Relaxed crystal structures

NbRuSi2 (Pbam), relaxed in r2SCAN:
{"group": "Pbam", "cell": {"a": 8.913, "b": 10.095, "c": 7.631}, "sites": [["Nb", "8i", 0.3331, 0.0489, 0.2572], ["Nb", "4h", 0.3363, 0.3169, 0.5], ["Ru", "4e", 0, 0, 0.2576], ["Ru", "8i", 0.0958, 0.2577, 0.2463], ["Si", "8i", 0.3422, 0.3193, 0.152], ["Si", "4g", 0.1315, 0.0911, 0], ["Si", "4h", 0.132, 0.1059, 0.5], ["Si", "4g", 0.0379, 0.3889, 0], ["Si", "4h", 0.0422, 0.387, 0.5]]}

NbOsSi2 (Pbam), relaxed in r2SCAN:
{"group": "Pbam", "cell": {"a": 8.92, "b": 10.16, "c": 7.664}, "sites": [["Nb", "8i", 0.3337, 0.0493, 0.2558], ["Nb", "4h", 0.3378, 0.3176, 0.5], ["Os", "4e", 0, 0, 0.2551], ["Os", "8i", 0.0968, 0.2585, 0.249], ["Si", "8i", 0.3426, 0.3187, 0.1503], ["Si", "4g", 0.1348, 0.0946, 0], ["Si", "4h", 0.1338, 0.1034, 0.5], ["Si", "4g", 0.0402, 0.3894, 0], ["Si", "4h", 0.0417, 0.3888, 0.5]]}

NbReSi2 (Pbam), relaxed in r2SCAN:
{"group": "Pbam", "cell": {"a": 9.047, "b": 10.028, "c": 7.795}, "sites": [["Nb", "8i", 0.3306, 0.0501, 0.2605], ["Nb", "4h", 0.33, 0.3174, 0.5], ["Re", "4e", 0, 0, 0.2621], ["Re", "8i", 0.0879, 0.2581, 0.2461], ["Si", "8i", 0.3336, 0.3205, 0.1502], ["Si", "4g", 0.133, 0.0817, 0], ["Si", "4h", 0.1357, 0.1062, 0.5], ["Si", "4g", 0.0353, 0.3894, 0], ["Si", "4h", 0.0388, 0.3853, 0.5]]}

NbCoSi2 (Pbam), relaxed in r2SCAN:
{"group": "Pbam", "cell": {"a": 8.722, "b": 9.551, "c": 7.488}, "sites": [["Nb", "8i", 0.3277, 0.0484, 0.2547], ["Nb", "4h", 0.329, 0.3189, 0.5], ["Co", "4e", 0, 0, 0.2522], ["Co", "8i", 0.0869, 0.2533, 0.2471], ["Si", "8i", 0.3371, 0.3195, 0.1534], ["Si", "4g", 0.1166, 0.1008, 0], ["Si", "4h", 0.1165, 0.107, 0.5], ["Si", "4g", 0.0408, 0.3804, 0], ["Si", "4h", 0.0401, 0.38, 0.5]]}

NbIrSi2 (Pbam), relaxed in r2SCAN:
{"group": "Pbam", "cell": {"a": 8.977, "b": 10.06, "c": 7.704}, "sites": [["Nb", "8i", 0.3319, 0.0484, 0.2548], ["Nb", "4h", 0.3362, 0.3162, 0.5], ["Ir", "4e", 0, 0, 0.2496], ["Ir", "8i", 0.0922, 0.2585, 0.2455], ["Si", "8i", 0.3392, 0.3175, 0.1506], ["Si", "4g", 0.1376, 0.0958, 0], ["Si", "4h", 0.1283, 0.1054, 0.5], ["Si", "4g", 0.0367, 0.3899, 0], ["Si", "4h", 0.0423, 0.3884, 0.5]]}

NbRuSi2 (Pnma), relaxed in r2SCAN:
{"group": "Pbnm", "cell": {"a": 8.905, "b": 10.122, "c": 7.604}, "sites": [["Nb", "8d", 0.333, 0.0485, 0.0086], ["Nb", "4c", 0.3377, 0.3173, 0.25], ["Ru", "4a", 0, 0, 0], ["Ru", "8d", 0.0953, 0.2574, -0.0031], ["Si", "8d", 0.3419, 0.3174, 0.902], ["Si", "4c", 0.1313, 0.1015, 0.25], ["Si", "4c", 0.1358, 0.097, 0.75], ["Si", "4c", 0.0384, 0.3851, 0.25], ["Si", "4c", 0.0436, 0.3922, 0.75]]}

NbRuSi2 (Pnma), relaxed in LDA:
{"group": "Pbnm", "cell": {"a": 8.801, "b": 10.018, "c": 7.552}, "sites": [["Nb", "8d", 0.3331, 0.0485, 0.0088], ["Nb", "4c", 0.3381, 0.317, 0.25], ["Ru", "4a", 0, 0, 0], ["Ru", "8d", 0.0949, 0.2573, -0.0023], ["Si", "8d", 0.3412, 0.3177, 0.9027], ["Si", "4c", 0.1319, 0.101, 0.25], ["Si", "4c", 0.1364, 0.0976, 0.75], ["Si", "4c", 0.0381, 0.3855, 0.25], ["Si", "4c", 0.0444, 0.3914, 0.75]]}

NbRuSi2 (Pnnm), relaxed in r2SCAN:
{"group": "Pnnm", "cell": {"a": 8.885, "b": 10.171, "c": 7.595}, "sites": [["Nb", "8h", 0.3331, 0.048, 0.2488], ["Nb", "4g", 0.3353, 0.3163, 0], ["Ru", "4e", 0, 0, 0.2501], ["Ru", "8h", 0.0936, 0.2569, 0.2522], ["Si", "8h", 0.3408, 0.3186, 0.3482], ["Si", "4g", 0.1327, 0.1012, 0], ["Si", "4g", 0.6323, 0.4026, 0], ["Si", "4g", 0.0366, 0.3867, 0], ["Si", "4g", 0.5441, 0.1093, 0]]}

NbRuSi2 (Immm), relaxed in r2SCAN:
{"group": "Immm", "cell": {"a": 16.935, "b": 7.607, "c": 5.336}, "sites": [["Nb", "8n", 0.0918, 0.2446, 0], ["Nb", "4f", 0.3626, 0.5, 0], ["Ru", "8k", 0.25, 0.25, 0.25], ["Ru", "4h", 0, 0.2515, 0.5], ["Si", "8n", 0.3631, 0.1526, 0], ["Si", "4e", 0.2027, 0, 0], ["Si", "4f", 0.2007, 0.5, 0], ["Si", "4i", 0, 0, 0.2267], ["Si", "4j", 0.5, 0, 0.2767]]}
